Relaxed structures: P63/mmc WS2(0001) on F-43m CdS(111)A

7 cells of WS2(0001) on 4 of CdS(111)A, with [1-540] along [10-1]; the film is strained by −1.1% and −1.1% in the plane and +1.1% along its normal. The learned potential PET-MAD placed the film on the substrate, for up to three pairs of terminations. DFT then relaxed up to 6 Å on each side of the interface, with the rest of the substrate held and the rest of the film rigid, and the same atoms of each slab alone.

The interface (28 Cd, 84 S and 28 W atoms), relaxed in r2SCAN+rVV10:
140
Lattice="8.2902 0 0 -4.1451 7.1795 0 0 0 60.48" pbc="T T F"
Cd 2.065 1.183 7.068
S 2.071 5.982 7.879
S 4.054 2.338 8.037
S 0.082 2.341 8.051
S -2.074 6.072 8.055
Cd 6.213 3.579 8.683
Cd 2.073 3.782 8.986
Cd 0.167 7.077 8.994
Cd 3.974 7.077 8.996
S -2.073 3.59 11.297
S 2.073 3.593 11.497
S 0.003 7.178 11.501
S 4.143 7.176 11.503
Cd 2.072 1.197 12.279
Cd 6.218 1.197 12.279
Cd 0 4.786 12.279
Cd 4.145 4.786 12.279
S 2.072 1.197 14.818
S 6.218 1.197 14.818
S 0 4.786 14.818
S 4.145 4.786 14.818
Cd 0 2.393 15.664
Cd 4.145 2.393 15.664
Cd -2.073 5.983 15.664
Cd 2.072 5.983 15.664
S 0 2.393 18.202
S 4.145 2.393 18.202
S -2.073 5.983 18.202
S 2.072 5.983 18.202
Cd 0 0 19.048
Cd 4.145 0 19.048
Cd -2.073 3.59 19.048
Cd 2.072 3.59 19.048
S 0 0 21.587
S 4.145 0 21.587
S -2.073 3.59 21.587
S 2.072 3.59 21.587
Cd 2.072 1.197 22.433
Cd 6.218 1.197 22.433
Cd 0 4.786 22.433
Cd 4.145 4.786 22.433
S 2.071 1.188 24.949
S 6.226 1.203 24.949
S 4.134 4.793 24.949
S -0.003 4.788 24.99
Cd 4.146 2.394 25.728
Cd 0.011 2.367 25.838
Cd -2.101 5.988 25.837
Cd 2.089 6.005 25.837
S 4.145 2.397 28.29
S 0.016 2.187 28.367
S -2.28 6.087 28.366
S 2.245 6.106 28.366
Cd -1.93 3.666 28.556
Cd 1.947 3.682 28.556
Cd -0.02 7.024 28.556
S 6.512 0.364 31.63
S 1.188 1.377 31.63
S -1.198 3.435 31.637
S 1.776 4.448 31.637
S 4.726 5.48 31.63
S -0.588 6.517 31.637
S 4.142 2.407 31.656
W -0.004 0.014 33.204
W 2.956 1.042 33.218
W 5.917 2.064 33.219
W 0.587 3.085 33.206
W 3.551 4.116 33.218
W -1.785 5.146 33.206
W 1.186 6.17 33.206
S 6.514 0.353 34.787
S 1.177 1.38 34.787
S 4.142 2.407 34.798
S -1.187 3.437 34.783
S 1.769 4.456 34.783
S 4.735 5.488 34.787
S -0.591 6.507 34.783
S -0.002 0.015 37.913
S 2.959 1.041 37.913
S 5.92 2.066 37.913
S 0.591 3.092 37.913
S 3.551 4.117 37.913
S -1.778 5.143 37.913
S 1.183 6.169 37.913
W 6.512 0.357 39.486
W 1.182 1.383 39.486
W 4.143 2.409 39.486
W -1.186 3.434 39.486
W 1.774 4.46 39.486
W 4.735 5.486 39.486
W -0.594 6.511 39.486
S -0.002 0.016 41.059
S 2.959 1.041 41.059
S 5.92 2.067 41.059
S 0.591 3.092 41.059
S 3.551 4.118 41.059
S -1.778 5.144 41.059
S 1.183 6.169 41.059
S 6.509 0.357 44.193
S 1.18 1.383 44.193
S 4.141 2.408 44.193
S -1.189 3.434 44.193
S 1.772 4.46 44.193
S 4.733 5.485 44.193
S -0.597 6.511 44.193
W -0.004 0.015 45.765
W 2.957 1.041 45.765
W 5.918 2.067 45.765
W 0.588 3.092 45.765
W 3.549 4.118 45.765
W -1.78 5.144 45.765
W 1.18 6.169 45.765
S 6.51 0.357 47.338
S 1.181 1.383 47.338
S 4.141 2.408 47.338
S -1.188 3.434 47.338
S 1.773 4.459 47.338
S 4.733 5.485 47.338
S -0.596 6.511 47.338
S -0.007 0.011 50.394
S 2.954 1.037 50.394
S 5.914 2.063 50.394
S 0.585 3.088 50.394
S 3.546 4.114 50.394
S -1.784 5.139 50.394
S 1.177 6.165 50.394
W 6.505 0.352 51.966
W 1.176 1.378 51.966
W 4.137 2.404 51.966
W -1.193 3.429 51.966
W 1.768 4.455 51.966
W 4.729 5.48 51.966
W -0.601 6.506 51.966
S -0.006 0.011 53.538
S 2.955 1.036 53.538
S 5.915 2.062 53.538
S 0.586 3.088 53.538
S 3.547 4.113 53.538
S -1.783 5.139 53.538
S 1.178 6.165 53.538

The strained slab of P63/mmc WS2(0001) alone (56 S and 28 W atoms), relaxed in r2SCAN+rVV10:
84
Lattice="8.2902 0 0 -4.1451 7.1795 0 0 0 35.84" pbc="T T F"
S 6.513 0.353 7.008
S 1.184 1.379 7.008
S 4.144 2.405 7.008
S -1.185 3.43 7.008
S 1.776 4.456 7.008
S 4.736 5.481 7.008
S -0.593 6.507 7.008
W -0.002 0.011 8.58
W 2.959 1.036 8.581
W 5.92 2.062 8.58
W 0.591 3.088 8.58
W 3.551 4.113 8.581
W -1.778 5.139 8.58
W 1.183 6.165 8.58
S 6.512 0.354 10.153
S 1.182 1.38 10.153
S 4.143 2.405 10.153
S -1.187 3.431 10.153
S 1.774 4.456 10.153
S 4.735 5.482 10.153
S -0.595 6.508 10.153
S -0.004 0.009 13.207
S 2.956 1.035 13.207
S 5.917 2.061 13.207
S 0.588 3.086 13.207
S 3.548 4.112 13.207
S -1.781 5.138 13.207
S 1.18 6.163 13.207
W 6.509 0.352 14.78
W 1.179 1.377 14.78
W 4.14 2.403 14.78
W -1.189 3.429 14.78
W 1.771 4.454 14.78
W 4.732 5.48 14.78
W -0.597 6.506 14.78
S -0.005 0.01 16.353
S 2.956 1.036 16.353
S 5.917 2.061 16.353
S 0.588 3.087 16.353
S 3.548 4.113 16.353
S -1.781 5.138 16.353
S 1.18 6.164 16.353
S 6.506 0.352 19.487
S 1.177 1.377 19.487
S 4.138 2.403 19.487
S -1.192 3.429 19.487
S 1.769 4.454 19.487
S 4.73 5.48 19.487
S -0.6 6.506 19.487
W 8.283 0.01 21.059
W 2.954 1.035 21.059
W 5.915 2.061 21.059
W 0.585 3.087 21.059
W 3.546 4.112 21.059
W -1.783 5.138 21.059
W 1.177 6.164 21.059
S 6.507 0.351 22.633
S 1.177 1.377 22.633
S 4.138 2.403 22.633
S -1.191 3.428 22.633
S 1.77 4.454 22.633
S 4.73 5.48 22.633
S -0.599 6.505 22.633
S 8.28 0.006 25.688
S 2.951 1.031 25.688
S 5.911 2.057 25.688
S 0.582 3.083 25.688
S 3.543 4.108 25.688
S -1.787 5.134 25.688
S 1.174 6.16 25.688
W 6.502 0.347 27.26
W 1.173 1.372 27.26
W 4.134 2.398 27.26
W -1.196 3.424 27.26
W 1.765 4.449 27.26
W 4.726 5.475 27.26
W -0.604 6.501 27.26
S 8.281 0.005 28.832
S 2.952 1.031 28.832
S 5.912 2.057 28.832
S 0.583 3.082 28.832
S 3.544 4.108 28.832
S -1.786 5.133 28.832
S 1.175 6.159 28.832

The interface (28 Cd, 84 S and 28 W atoms), relaxed in r2SCAN+rVV10:
140
Lattice="8.2902 0 0 -4.1451 7.1795 0 0 0 60.48" pbc="T T F"
S 4.142 2.344 7.201
S -2.031 6.013 7.204
S 2.023 6.007 7.201
Cd 4.143 0.003 8.155
Cd 2.458 3.814 8.197
Cd 5.827 3.816 8.191
Cd 4.139 6.735 8.193
S -0.002 0.014 10.684
S 4.142 0 10.72
S -2.066 3.585 10.684
S 2.059 3.585 10.687
Cd 2.086 1.189 11.526
Cd 6.199 1.188 11.525
Cd -0.005 4.804 11.526
Cd 4.142 4.788 11.544
S 2.072 1.197 14.067
S 6.218 1.197 14.067
S 0 4.786 14.067
S 4.145 4.786 14.067
Cd 0 2.393 14.913
Cd 4.145 2.393 14.913
Cd -2.073 5.983 14.913
Cd 2.072 5.983 14.913
S 0 2.393 17.452
S 4.145 2.393 17.452
S -2.073 5.983 17.452
S 2.072 5.983 17.452
Cd 0 0 18.298
Cd 4.145 0 18.298
Cd -2.073 3.59 18.298
Cd 2.072 3.59 18.298
S 0 0 20.836
S 4.145 0 20.836
S -2.073 3.59 20.836
S 2.072 3.59 20.836
Cd 2.072 1.197 21.682
Cd 6.218 1.197 21.682
Cd 0 4.786 21.682
Cd 4.145 4.786 21.682
S 2.072 1.197 24.221
S 6.218 1.197 24.221
S 0 4.786 24.221
S 4.145 4.786 24.221
Cd 0.002 2.397 24.972
Cd -2.067 5.98 24.965
Cd 2.07 5.98 24.972
Cd 4.147 2.391 25.341
S -0.018 2.392 27.481
S -2.074 5.97 27.472
S 2.054 5.976 27.482
Cd 4.139 7.168 27.722
S 4.127 2.388 28.065
Cd -1.902 3.691 28.657
Cd 1.862 3.694 28.659
Cd -0.013 6.95 28.661
S -0.022 4.773 30.081
S 4.782 0.713 33.192
S -0.544 1.747 33.192
S 2.415 2.773 33.193
S 5.383 3.793 33.192
S 0.05 4.82 33.228
S 3.006 5.842 33.193
S -2.316 6.869 33.192
W 6.561 0.375 34.767
W 1.232 1.401 34.768
W 4.193 2.426 34.768
W -1.136 3.453 34.778
W 1.823 4.478 34.78
W 4.785 5.503 34.767
W -0.544 6.528 34.78
S 4.788 0.72 36.345
S -0.543 1.739 36.345
S 2.418 2.764 36.346
S 5.375 3.794 36.345
S 3.012 5.848 36.346
S -2.324 6.871 36.345
S 0.048 4.819 36.362
S 0.032 0.003 39.583
S 2.993 1.028 39.583
S 5.953 2.054 39.583
S 0.624 3.08 39.583
S 3.585 4.105 39.583
S -1.745 5.131 39.583
S 1.216 6.157 39.583
W 6.545 0.345 41.156
W 1.215 1.371 41.156
W 4.176 2.397 41.156
W -1.153 3.422 41.156
W 1.808 4.448 41.156
W 4.768 5.473 41.156
W -0.561 6.499 41.156
S 0.032 0.004 42.73
S 2.992 1.029 42.73
S 5.953 2.055 42.73
S 0.624 3.08 42.73
S 3.585 4.106 42.73
S -1.745 5.132 42.73
S 1.216 6.157 42.73
S 6.542 0.345 45.863
S 1.213 1.371 45.863
S 4.174 2.396 45.863
S -1.156 3.422 45.863
S 1.805 4.448 45.863
S 4.766 5.473 45.863
S -0.563 6.499 45.863
W 0.029 0.003 47.436
W 2.99 1.029 47.436
W 5.951 2.055 47.436
W 0.621 3.08 47.436
W 3.582 4.106 47.436
W -1.747 5.132 47.436
W 1.214 6.157 47.436
S 6.543 0.345 49.009
S 1.214 1.37 49.009
S 4.175 2.396 49.009
S -1.155 3.422 49.009
S 1.806 4.447 49.009
S 4.767 5.473 49.009
S -0.563 6.499 49.009
S 2.987 1.025 52.064
S 5.948 2.05 52.064
S 0.618 3.076 52.064
S 3.579 4.102 52.064
S -1.75 5.127 52.064
S 1.21 6.153 52.064
S -4.119 7.179 52.064
W 6.538 0.34 53.637
W 1.209 1.366 53.637
W 4.17 2.392 53.637
W -1.159 3.417 53.637
W 1.801 4.443 53.637
W 4.762 5.468 53.637
W -0.567 6.494 53.637
S 2.988 1.024 55.209
S 5.949 2.05 55.209
S 0.619 3.076 55.209
S 3.58 4.101 55.209
S -1.749 5.127 55.209
S 1.211 6.153 55.209
S -4.118 7.178 55.209
